Relaxed structures from a DFT study of these cases:
- (cyclopentadienyl)tris(dimethylamido)hafnium adsorbed on a full inhibitor layer of butanoic acid (bound by nPrCOOH + OH* → C4H7O2* + H2O; 3.4 per nm²) on amorphous SiO2 with 4.1 OH per nm²
- the reaction O-H* + HfCp(NMe2)3 → O-Hf(C5H5)(NMe2)2* + HNMe2 (HfCp(NMe2)3 = (cyclopentadienyl)tris(dimethylamido)hafnium) at a full inhibitor layer of butanoic acid (bound by nPrCOOH + OH* → C4H7O2* + H2O; 3.4 per nm²) on amorphous SiO2 with 4.1 OH per nm²
- the reaction [C4H7O2]* + HfCp(NMe2)3 → NMe2* + [C4H7O2]Hf(C5H5)(NMe2)2 (HfCp(NMe2)3 = (cyclopentadienyl)tris(dimethylamido)hafnium) at a full inhibitor layer of butanoic acid (bound by nPrCOOH + OH* → C4H7O2* + H2O; 3.4 per nm²) on amorphous SiO2 with 4.1 OH per nm²
- (cyclopentadienyl)tris(dimethylamido)hafnium adsorbed on a full inhibitor layer of butanoic acid (bound by nPrCOOH + OH* → C4H7O2* + H2O; 3.4 per nm²), less one molecule per cell, on amorphous SiO2 with 4.1 OH per nm²
- the reaction O-H* + HfCp(NMe2)3 → O-Hf(C5H5)(NMe2)2* + HNMe2 (HfCp(NMe2)3 = (cyclopentadienyl)tris(dimethylamido)hafnium) at a full inhibitor layer of butanoic acid (bound by nPrCOOH + OH* → C4H7O2* + H2O; 3.4 per nm²), less one molecule per cell, on amorphous SiO2 with 4.1 OH per nm²
- the reaction [C4H7O2]* + HfCp(NMe2)3 → NMe2* + [C4H7O2]Hf(C5H5)(NMe2)2 (HfCp(NMe2)3 = (cyclopentadienyl)tris(dimethylamido)hafnium) at a full inhibitor layer of butanoic acid (bound by nPrCOOH + OH* → C4H7O2* + H2O; 3.4 per nm²), less one molecule per cell, on amorphous SiO2 with 4.1 OH per nm²

They can include metastable forms and reference structures, such as a clean host or a free molecule. Learned potentials proposed many of the starting structures, and made any amorphous part.

A slab (C16H36O64Si29), relaxed in r2SCAN+rVV10 with the first 34 atoms held:
145
Lattice="12.0481 0 0 -0.1842 12.0409 0 0 0 30" pbc="T T F"
H 6.495 8.504 6
H 1.397 2.37 6.221
H 5.891 4.253 6.189
H 11.44 11.547 6.235
O 0.269 11.591 6.618
O 0.771 2.226 6.933
O 8.161 3.645 7.092
H 10.633 4.226 7.212
Si 6.606 3.958 7.436
Si 6.571 8.685 7.449
Si 0.771 0.764 7.654
O 7.192 10.182 7.744
H 2.94 4.14 7.884
Si 9.444 3.98 8.027
O 5.941 2.668 8.148
O 7.549 7.546 8.092
O 5.076 8.57 8.086
O 2.237 0.405 8.21
O 6.488 5.182 8.481
O 9.145 0.083 8.704
O 11.695 0.874 8.784
O 9.067 5.368 8.81
O 3.884 10.753 8.875
O 9.703 2.679 8.951
Si 7.654 6.183 8.968
Si 7.948 10.878 9.001
Si 3.326 0.06 9.346
Si 10.2 1.178 9.301
Si 4.285 9.267 9.312
O 8.806 9.659 9.647
O 2.968 8.441 9.835
O 6.863 11.426 10.101
O 5.329 9.28 10.562
O 2.308 11.819 10.685
Si 3.009 4.297 9.329
O 3.02 5.894 9.449
O 4.472 1.161 9.656
Si 5.357 2.514 9.66
O 4.376 3.742 9.989
O 1.795 3.61 10.158
O 7.309 6.437 10.528
Si 2.855 7.018 10.565
O 6.534 2.619 10.78
O 10.33 1.102 10.907
Si 9.197 9.465 11.215
O 1.41 6.786 11.265
O 10.678 9.998 11.495
O 11.726 3.273 11.563
O 4.137 7.023 11.572
Si 1.297 3.318 11.675
O 9.001 7.951 11.725
Si 7.109 11.472 11.713
O 9.029 3.179 11.778
Si 10.444 2.37 11.921
Si 4.965 8.395 11.911
Si 7.593 2.439 11.988
Si 7.656 7.077 11.964
Si 1.992 0.294 12.13
O 7.927 0.861 12.076
O 8.179 10.35 12.091
O 1.961 1.929 12.216
O 0.297 11.83 12.288
O 6.399 7.964 12.518
O 1.685 4.583 12.649
Si 1.168 6.13 12.731
Si 11.413 10.631 12.789
O 5.881 11.258 12.752
O 3.969 9.24 12.856
O 7.944 5.965 13.098
O 2.756 11.607 13.224
O 11.695 6.171 13.309
O 0.244 9.39 13.34
O 10.694 1.851 13.428
O 7.066 2.803 13.478
O 1.929 7.192 13.712
O 10.324 11.272 13.839
Si 3.345 10.278 13.936
Si 1.147 8.495 14.341
Si 5.907 11.305 14.394
Si 10.218 0.711 14.453
Si 8.401 6.041 14.65
Si 7.299 1.895 14.818
Si 11.249 6.588 14.83
O 9.7 7.005 14.784
O 6.139 0.786 14.889
O 8.702 1.076 14.875
O 2.292 9.481 14.881
O 7.221 10.448 14.902
O 4.534 10.687 14.934
O 0.922 0.025 15.187
O 8.869 4.641 15.251
O 0.089 7.84 15.386
O 7.227 6.856 15.512
H 8.267 4.009 15.696
O 11.622 5.257 15.734
H 9.268 9.289 15.691
O 5.798 5.149 15.754
O 11.008 0.828 15.911
C 6.059 6.326 15.91
H 5.103 8.212 15.931
H 3.248 6.561 15.983
C 0.22 0.368 16.106
O 7.198 2.854 16.124
H 6.494 3.531 16.086
C 7.442 10.243 16.241
C 8.849 9.828 16.541
C 5.161 7.323 16.569
H 9.405 10.774 16.608
C 3.78 6.785 16.912
C 11.228 5.156 17.028
O 6.579 10.441 17.056
H 10.933 3.101 17.198
H 0.563 3.582 17.246
H 2.376 11.514 17.198
H 2.945 8.753 17.27
H 3.884 5.834 17.44
C 0.625 0.336 17.548
H 5.689 7.676 17.465
H 1.12 10.345 17.535
C 11.619 3.841 17.628
O 10.62 6.038 17.58
H 11.127 8.708 17.603
H 8.687 8.025 17.692
H 1.005 1.335 17.794
C 2.988 7.776 17.755
C 9.001 9.06 17.849
C 1.506 11.325 17.831
H 1.963 7.433 17.912
H 11.782 0.195 18.164
C 10.435 9.088 18.356
H 8.327 9.493 18.593
H 10.732 10.108 18.615
H 3.452 7.911 18.735
C 11.574 3.832 19.148
H 10.551 8.467 19.246
C 1.905 11.306 19.298
H 1.601 4.391 19.447
H 11.688 2.801 19.494
H 10.586 4.167 19.474
H 0.475 5.753 19.472
H 2.669 10.55 19.484
H 2.493 0.231 19.61
C 0.605 4.71 19.767
H 1.048 11.08 19.939
H 0.576 4.666 20.856

A slab (C27H59HfN3O64Si29), relaxed in r2SCAN+rVV10 with the first 34 atoms held:
183
Lattice="12.0481 0 0 -0.1842 12.0409 0 0 0 30" pbc="T T F"
H 6.495 8.504 6
H 1.397 2.37 6.221
H 5.891 4.253 6.189
H 11.44 11.547 6.236
O 0.269 11.591 6.618
O 0.771 2.226 6.933
O 8.161 3.645 7.092
H 10.633 4.226 7.212
Si 6.606 3.958 7.436
Si 6.571 8.685 7.449
Si 0.771 0.764 7.654
O 7.192 10.182 7.744
H 2.94 4.14 7.884
Si 9.444 3.98 8.027
O 5.941 2.668 8.148
O 7.549 7.546 8.092
O 5.076 8.57 8.086
O 2.237 0.405 8.21
O 6.488 5.182 8.481
O 9.145 0.083 8.704
O 11.695 0.874 8.784
O 9.067 5.368 8.81
O 3.884 10.753 8.875
O 9.703 2.679 8.951
Si 7.654 6.183 8.968
Si 7.948 10.878 9.001
Si 3.326 0.06 9.346
Si 10.2 1.178 9.301
Si 4.285 9.267 9.312
O 8.806 9.659 9.647
O 2.968 8.441 9.835
O 6.863 11.426 10.101
O 5.329 9.28 10.562
O 2.308 11.819 10.685
Si 3.005 4.293 9.329
O 3.005 5.89 9.451
O 4.475 1.162 9.659
Si 5.364 2.516 9.674
O 4.373 3.742 9.988
O 1.786 3.603 10.151
O 7.312 6.455 10.523
Si 2.85 7.017 10.565
O 6.513 2.625 10.833
O 10.323 1.102 10.907
Si 9.2 9.475 11.212
O 1.407 6.784 11.275
O 10.683 10.012 11.468
O 11.723 3.263 11.578
O 4.138 7.017 11.565
Si 1.294 3.311 11.671
O 9.012 7.965 11.73
Si 7.114 11.479 11.705
O 9.019 3.172 11.81
Si 10.433 2.361 11.933
Si 4.969 8.385 11.907
Si 7.667 7.085 11.961
Si 1.995 0.3 12.128
O 7.92 0.86 12.086
Si 7.578 2.44 12.053
O 8.191 10.365 12.093
O 1.974 1.93 12.209
O 0.301 11.838 12.287
O 6.404 7.964 12.518
O 1.7 4.571 12.642
Si 1.171 6.109 12.735
O 5.867 11.245 12.718
Si 11.435 10.617 12.76
O 3.965 9.222 12.856
O 7.984 5.967 13.068
O 2.754 11.601 13.217
O 11.703 6.112 13.337
O 0.283 9.372 13.268
O 10.696 1.817 13.428
O 7.095 2.766 13.566
O 1.925 7.177 13.716
Si 3.335 10.268 13.92
O 10.391 11.226 13.867
Si 1.138 8.487 14.315
Si 5.902 11.289 14.349
Si 10.241 0.67 14.453
Si 8.385 5.936 14.634
O 6.19 0.744 14.888
O 8.72 0.969 14.868
Si 7.354 1.879 14.928
Si 11.283 6.532 14.865
O 9.715 6.847 14.887
O 2.267 9.492 14.87
O 7.198 10.369 14.851
O 4.523 10.696 14.913
O 8.745 4.462 15.112
O 1.06 0.434 15.184
O 5.608 5.234 15.292
O 0.054 7.861 15.344
O 7.254 6.741 15.542
H 8.115 3.972 15.693
H 3.351 7.11 15.667
O 11.735 5.244 15.807
C 6.001 6.269 15.77
O 11.017 0.787 15.919
H 4.597 2.63 15.947
H 9.155 9.185 15.862
H 3.613 1.147 15.968
C 0.281 0.508 16.103
C 7.334 10.253 16.187
O 7.26 2.695 16.299
H 5.453 8.214 16.41
C 4.123 1.888 16.59
C 3.728 6.939 16.677
C 5.229 7.177 16.676
C 8.648 9.726 16.661
H 5.657 0.622 16.886
H 3.514 5.89 16.898
O 6.44 10.608 16.931
H 9.25 10.623 16.874
C -0.07 5.333 17.141
H 1.491 10.45 17.1
H 3.379 2.39 17.208
H 1.239 3.669 17.207
H 9.381 4.232 17.379
H 11.824 10.225 17.367
C 0.62 0.235 17.533
N 5.119 1.249 17.478
H 11.617 3.294 17.544
H 9.057 5.96 17.512
H 3.273 8.899 17.471
H 1.947 7.738 17.633
H 8.1 7.917 17.639
H 4.856 4.322 17.701
H 5.654 7.038 17.68
C 3.031 7.852 17.675
C 0.655 10.768 17.727
H 1.54 0.77 17.779
H 9.482 1.149 17.799
C 0.357 4.028 17.752
O 11.851 6.359 17.756
C 8.499 8.89 17.931
H 3.511 11.782 17.93
C 8.994 5.002 18.048
H 10.592 8.319 18.049
H 11.867 0.586 18.184
C 4.418 0.388 18.441
Hf 6.88 2.756 18.399
N 7.653 4.704 18.501
H 7.206 11.668 18.526
H 7.75 9.356 18.576
C 8.871 1.285 18.682
H 3.433 3.937 18.679
C 4.484 4.256 18.734
H 3.353 7.632 18.698
C 9.806 8.729 18.684
H 9.691 5.094 18.899
H 4.945 11.792 18.961
C 7.762 0.488 19.059
H 4.486 5.286 19.129
H 10.142 9.693 19.075
H 3.899 1.013 19.17
C 0.621 4.171 19.245
C 0.912 10.427 19.186
H 7.424 6.667 19.266
H 1.006 9.349 19.323
H 1.446 4.874 19.392
H 1.789 2.352 19.495
N 5.294 3.365 19.536
H 9.689 8.049 19.53
H 1.831 10.897 19.545
C 9.008 2.317 19.641
H 9.75 3.101 19.633
C 7.352 5.618 19.587
H 11.8 4.644 19.709
H 0.092 10.775 19.819
H 0.074 2.163 19.861
C 0.92 2.849 19.935
H 6.358 5.452 19.992
C 7.212 1.039 20.237
H 8.073 5.504 20.419
C 7.978 2.171 20.595
H 6.346 0.668 20.763
H 3.764 2.951 20.93
C 4.806 3.304 20.888
H 1.13 3.002 20.994
H 7.801 2.828 21.433
H 4.818 4.297 21.369
H 5.41 2.633 21.497

A slab (C25H52HfN2O64Si29), relaxed in r2SCAN+rVV10 with the first 34 atoms held:
173
Lattice="12.0481 0 0 -0.1842 12.0409 0 0 0 30" pbc="T T F"
H 6.495 8.504 6
H 1.397 2.37 6.221
H 5.891 4.253 6.189
H 11.44 11.547 6.235
O 0.269 11.591 6.618
O 0.771 2.226 6.933
O 8.161 3.645 7.092
H 10.633 4.226 7.212
Si 6.606 3.958 7.436
Si 6.571 8.685 7.449
Si 0.771 0.764 7.654
O 7.192 10.182 7.744
H 2.94 4.14 7.884
Si 9.444 3.98 8.027
O 5.941 2.668 8.148
O 7.549 7.546 8.092
O 5.076 8.57 8.086
O 2.237 0.405 8.21
O 6.488 5.182 8.481
O 9.145 0.083 8.704
O 11.695 0.874 8.784
O 9.067 5.368 8.81
O 3.884 10.753 8.875
O 9.703 2.679 8.951
Si 7.654 6.183 8.968
Si 7.948 10.878 9.001
Si 3.326 0.06 9.346
Si 10.2 1.178 9.301
Si 4.285 9.267 9.312
O 8.806 9.659 9.647
O 2.968 8.441 9.835
O 6.863 11.426 10.101
O 5.329 9.28 10.562
O 2.308 11.819 10.685
Si 3.006 4.303 9.328
O 3.024 5.9 9.448
O 4.475 1.16 9.656
Si 5.358 2.516 9.668
O 4.368 3.74 9.987
O 1.779 3.64 10.155
O 7.309 6.439 10.526
Si 2.856 7.02 10.567
O 6.508 2.626 10.824
O 10.326 1.096 10.905
Si 9.196 9.463 11.211
O 1.412 6.795 11.273
O 10.684 9.99 11.462
O 11.717 3.27 11.562
O 4.136 7.025 11.576
Si 1.287 3.328 11.67
O 9.002 7.953 11.725
Si 7.115 11.475 11.712
O 9.021 3.186 11.751
Si 10.429 2.371 11.91
Si 4.968 8.393 11.912
Si 7.595 2.442 12.016
Si 7.658 7.073 11.965
Si 1.991 0.313 12.122
O 7.927 0.862 12.072
O 8.195 10.361 12.094
O 1.975 1.943 12.18
O 0.299 11.836 12.26
O 6.403 7.966 12.516
O 1.659 4.588 12.657
Si 1.152 6.135 12.733
Si 11.438 10.615 12.74
O 5.89 11.253 12.757
O 3.972 9.233 12.869
O 7.957 5.965 13.095
O 2.743 11.606 13.216
O 11.67 6.201 13.294
O 0.288 9.381 13.274
O 10.648 1.848 13.416
O 7.159 2.781 13.542
O 1.92 7.184 13.73
O 10.405 11.239 13.846
Si 3.338 10.285 13.924
Si 1.14 8.498 14.326
Si 10.262 0.679 14.442
Si 5.908 11.3 14.397
Si 8.324 6.096 14.671
Si 11.214 6.613 14.813
O 9.665 7.015 14.807
O 6.186 0.768 14.917
O 1.068 0.941 14.863
O 8.742 0.95 14.891
Si 7.376 1.86 14.878
O 2.263 9.513 14.88
O 7.189 10.387 14.915
O 4.513 10.717 14.929
O 5.711 5.288 15.21
O 8.726 4.735 15.394
O 0.047 7.88 15.36
O 7.148 6.985 15.451
C 5.932 6.401 15.624
H 8.056 4.081 15.699
O 11.649 5.289 15.71
H 3.139 6.324 15.77
H 4.798 8.174 15.762
H 9.228 9.272 15.792
C 0.432 0.709 15.86
O 11.121 0.782 15.868
O 7.304 2.762 16.195
C 7.34 10.169 16.249
H 3.962 1.614 16.301
C 4.966 7.272 16.365
C 8.705 9.696 16.649
H 4.668 3.17 16.749
C 3.656 6.573 16.699
H 9.243 10.617 16.92
H 2.074 0.058 16.963
C 11.426 5.214 17.04
O 6.446 10.406 17.027
H 2.582 8.409 17.139
C 1.034 0.314 17.17
C 4.194 2.263 17.155
H 1 3.845 17.151
H 3.88 5.621 17.187
H -0.009 10.382 17.182
H 5.47 7.644 17.264
H 11.471 3.163 17.473
H 8.535 7.729 17.475
H 9.439 1.014 17.596
H 3.248 2.584 17.617
O 10.743 6.017 17.625
C 2.771 7.434 17.593
C 0.06 4.036 17.678
H 1.047 1.2 17.813
H 1.803 6.962 17.777
C 8.672 8.744 17.848
H 4.11 11.703 17.779
C 0.131 11.214 17.881
N 5.055 1.591 18.126
Hf 6.775 2.607 18.149
H 8.119 5.224 18.126
H 10.818 8.604 18.114
H 11.18 11.543 18.175
C 8.884 1.286 18.482
H 6.915 6.456 18.473
H 7.797 8.986 18.458
C 4.468 0.365 18.605
H 3.246 7.614 18.562
C 9.924 8.806 18.705
N 6.24 4.476 18.754
C 7.289 5.476 18.796
H 1.9 10.38 18.813
H 7.315 11.61 18.77
H 9.682 3.323 18.949
C 7.868 0.528 19.103
H 3.505 0.555 19.099
C 0.909 10.74 19.099
C 9.015 2.509 19.193
C 0.267 4.226 19.176
H 10.027 9.79 19.17
H 0.983 5.039 19.331
H 4.719 5.824 19.323
H 4.944 11.914 19.318
H 1.713 2.629 19.48
H 4.322 4.105 19.515
H 9.887 8.056 19.497
H 11.378 4.568 19.622
C 5.125 4.84 19.599
H 0.39 9.926 19.605
H 0.031 2.148 19.751
H 7.707 5.609 19.809
H 1.045 11.553 19.817
C 0.749 2.963 19.875
C 7.372 1.281 20.198
C 8.089 2.497 20.263
H 5.417 4.903 20.66
H 6.578 0.982 20.866
H 0.876 3.132 20.945
H 7.938 3.291 20.98

A slab (C16H36O64Si29), relaxed in r2SCAN+rVV10 with the first 34 atoms held:
145
Lattice="12.0481 0 0 -0.1842 12.0409 0 0 0 30" pbc="T T F"
H 6.495 8.504 6
H 1.397 2.37 6.221
H 5.891 4.253 6.189
H 11.44 11.547 6.235
O 0.269 11.591 6.618
O 0.771 2.226 6.933
O 8.161 3.645 7.092
H 10.633 4.226 7.212
Si 6.606 3.958 7.436
Si 6.571 8.685 7.449
Si 0.771 0.764 7.654
O 7.192 10.182 7.744
H 2.94 4.14 7.884
Si 9.444 3.98 8.027
O 5.941 2.668 8.148
O 7.549 7.546 8.092
O 5.076 8.57 8.086
O 2.237 0.405 8.21
O 6.488 5.182 8.481
O 9.145 0.083 8.704
O 11.695 0.874 8.784
O 9.067 5.368 8.81
O 3.884 10.753 8.875
O 9.703 2.679 8.951
Si 7.654 6.183 8.968
Si 7.948 10.878 9.001
Si 3.326 0.06 9.346
Si 10.2 1.178 9.301
Si 4.285 9.267 9.312
O 8.806 9.659 9.647
O 2.968 8.441 9.835
O 6.863 11.426 10.101
O 5.329 9.28 10.562
O 2.308 11.819 10.685
Si 3.01 4.3 9.331
O 3.005 5.895 9.473
O 4.467 1.165 9.659
Si 5.358 2.516 9.662
O 4.378 3.748 9.986
O 1.8 3.603 10.157
O 7.304 6.466 10.513
Si 2.853 7.027 10.582
O 6.525 2.621 10.789
O 10.341 1.099 10.903
Si 9.198 9.479 11.214
O 1.41 6.807 11.297
O 11.724 3.286 11.548
O 10.684 10.016 11.475
O 4.135 7.036 11.589
O 9.028 3.186 11.732
Si 1.292 3.324 11.672
O 9.018 7.965 11.733
Si 7.108 11.488 11.714
Si 10.438 2.38 11.901
Si 4.985 8.397 11.922
Si 7.595 2.453 11.994
Si 7.68 7.076 11.951
Si 2.001 0.298 12.132
O 7.932 0.874 12.075
O 8.177 10.359 12.088
O 1.956 1.932 12.218
O 0.315 11.833 12.362
O 6.418 7.941 12.524
O 1.682 4.588 12.649
O 5.874 11.285 12.747
Si 1.165 6.134 12.755
Si 11.397 10.625 12.789
O 4.003 9.255 12.874
O 8.03 5.897 12.989
O 11.685 6.142 13.339
O 0.215 9.377 13.346
O 2.744 11.623 13.257
O 10.693 1.86 13.398
O 7.098 2.848 13.481
O 1.9 7.194 13.757
O 10.305 11.285 13.809
Si 3.369 10.287 13.949
Si 10.235 0.725 14.444
Si 1.122 8.514 14.369
Si 5.911 11.381 14.393
Si 8.54 5.685 14.495
O 9.169 4.202 14.687
O 6.161 0.868 14.842
O 8.731 1.094 14.882
Si 7.345 1.969 14.853
Si 11.272 6.54 14.872
O 9.677 6.781 14.902
O 2.287 9.5 14.872
O 7.192 10.465 14.891
O 4.539 10.752 14.945
H 9.99 4.145 15.192
O 7.183 5.972 15.399
O 0.048 7.84 15.401
H 4.876 7.012 15.647
H 1.725 1.45 15.749
O 11.195 0.91 15.761
O 11.652 5.24 15.802
H 9.544 10.016 15.861
H 8.552 8.615 16.1
C 0.183 0.12 16.185
O 7.116 2.834 16.186
C 7.515 10.44 16.221
O -0.067 10.959 16.155
H 7.816 3.403 16.52
C 8.738 9.622 16.489
C 1.351 0.932 16.644
H 4.085 1.352 16.57
C 7.143 5.766 16.729
C 5.018 7.205 16.713
H 2.503 11.295 16.685
H 5.597 8.131 16.791
H 3.124 8.225 16.973
O 6.858 11.035 17.035
C -0.003 5.121 17.13
H 5.242 5.119 17.231
C 2.457 0.123 17.303
H 0.987 1.744 17.28
O 8.109 5.339 17.329
C 5.808 6.056 17.337
H 3.058 6.482 17.292
O 0.719 4.22 17.434
C 3.67 7.383 17.4
C 3.71 0.961 17.519
H 11.733 7.135 17.681
H 4.515 0.37 17.957
H 10.366 6.079 17.955
H 10.16 9.202 18.018
C 9.142 9.596 17.955
C 11.458 6.142 18.054
H 3.51 1.81 18.177
H 9.179 10.623 18.328
H 1.908 11.768 18.256
H 5.963 6.203 18.407
H 3.794 7.576 18.468
H 8.226 7.712 18.52
H 7.179 9.127 18.747
C 8.205 8.763 18.822
C 11.895 5.969 19.499
H 0.936 6.041 19.553
H 11.639 4.961 19.833
H 8.497 8.808 19.872
H 11.508 8.023 20.089
H 10.159 6.924 20.375
C 11.247 7.009 20.402
H 11.567 6.887 21.437

A slab (C16H36O64Si29), relaxed in r2SCAN+rVV10 with the first 34 atoms held:
145
Lattice="12.0481 0 0 -0.1842 12.0409 0 0 0 30" pbc="T T F"
H 6.495 8.504 6
H 1.397 2.37 6.221
H 5.891 4.253 6.189
H 11.44 11.547 6.235
O 0.269 11.591 6.618
O 0.771 2.226 6.933
O 8.161 3.645 7.092
H 10.633 4.226 7.212
Si 6.606 3.958 7.436
Si 6.571 8.685 7.449
Si 0.771 0.764 7.654
O 7.192 10.182 7.744
H 2.94 4.14 7.884
Si 9.444 3.98 8.027
O 5.941 2.668 8.148
O 7.549 7.546 8.092
O 5.076 8.57 8.086
O 2.237 0.405 8.21
O 6.488 5.182 8.481
O 9.145 0.083 8.704
O 11.695 0.874 8.784
O 9.067 5.368 8.81
O 3.884 10.753 8.875
O 9.703 2.679 8.951
Si 7.654 6.183 8.968
Si 7.948 10.878 9.001
Si 3.326 0.06 9.346
Si 10.2 1.178 9.301
Si 4.285 9.267 9.312
O 8.806 9.659 9.647
O 2.968 8.441 9.835
O 6.863 11.426 10.101
O 5.329 9.28 10.562
O 2.308 11.819 10.685
Si 3.01 4.298 9.331
O 3.004 5.893 9.47
O 4.469 1.165 9.657
Si 5.358 2.516 9.661
O 4.38 3.749 9.986
O 1.802 3.598 10.157
O 7.299 6.462 10.512
Si 2.852 7.026 10.579
O 6.531 2.628 10.783
O 10.334 1.099 10.905
Si 9.19 9.478 11.219
O 1.408 6.799 11.292
O 11.729 3.282 11.547
O 10.67 10.009 11.505
O 4.131 7.037 11.587
O 9.034 3.182 11.749
Si 1.298 3.312 11.672
O 9.008 7.961 11.734
Si 7.1 11.488 11.715
Si 10.445 2.375 11.905
Si 7.668 7.075 11.949
Si 4.977 8.399 11.926
Si 7.595 2.454 11.99
Si 1.992 0.289 12.131
O 7.923 0.874 12.074
O 8.165 10.357 12.093
O 1.96 1.926 12.223
O 0.294 11.836 12.286
O 6.412 7.941 12.525
O 1.686 4.577 12.65
Si 1.165 6.119 12.746
O 5.864 11.288 12.746
Si 11.41 10.642 12.796
O 4.002 9.243 12.896
O 8.009 5.893 12.991
O 2.744 11.59 13.224
O 11.684 6.122 13.336
O 0.24 9.395 13.343
O 10.717 1.856 13.405
O 7.085 2.853 13.475
O 1.895 7.18 13.751
O 10.323 11.282 13.846
Si 3.352 10.283 13.963
Si 10.226 0.733 14.444
Si 1.133 8.506 14.352
Si 5.887 11.386 14.389
Si 8.532 5.689 14.491
O 9.177 4.211 14.683
O 6.139 0.873 14.843
O 8.706 1.079 14.838
Si 7.328 1.963 14.837
Si 11.26 6.55 14.853
O 9.666 6.796 14.878
O 2.29 9.474 14.898
O 7.168 10.473 14.895
O 4.521 10.762 14.953
H 9.975 4.162 15.225
O 0.722 12.027 15.187
H 2.923 1.652 15.45
O 7.19 5.957 15.422
O 0.032 7.854 15.378
H 9.53 10.019 15.739
O 11.637 5.278 15.835
O 11.045 0.945 15.87
C 0.306 0.613 16.027
H 8.567 8.624 16.077
O 7.127 2.821 16.182
C 7.532 10.453 16.21
C 8.772 9.64 16.431
C 3.146 1.86 16.498
H 7.851 3.357 16.517
H 4.223 1.751 16.63
H 2.872 2.898 16.702
H 5.084 5.396 16.665
C 7.156 5.673 16.74
O 6.909 11.043 17.054
C -0.052 5.317 17.171
H 2.466 11.918 17.194
C 0.875 1.085 17.327
O 8.143 5.282 17.329
C 5.802 5.882 17.334
H 5.582 6.956 17.266
C 2.386 0.913 17.421
H 10.786 7.08 17.425
H 0.584 2.131 17.461
O 0.77 4.547 17.572
H 1.812 7.263 17.939
H 10.298 9.313 17.891
C 9.255 9.645 17.875
C 11.237 6.291 18.03
H 0.35 0.527 18.112
H 0.713 8.637 18.052
H 9.248 10.673 18.246
H 10.397 5.717 18.44
H 2.682 1.095 18.458
H 8.455 7.715 18.459
C 1.138 7.801 18.61
H 3.508 5.125 18.691
H 5.901 4.305 18.77
C 5.667 5.372 18.758
C 8.414 8.758 18.784
H 7.371 9.08 18.778
C 0.048 6.881 19.144
C 4.267 5.614 19.307
H 4.036 6.681 19.335
H 6.414 5.86 19.39
H 1.741 8.209 19.423
H 0.49 6.063 19.717
H 11.44 7.431 19.824
H 8.769 8.798 19.816
H 4.171 5.226 20.322
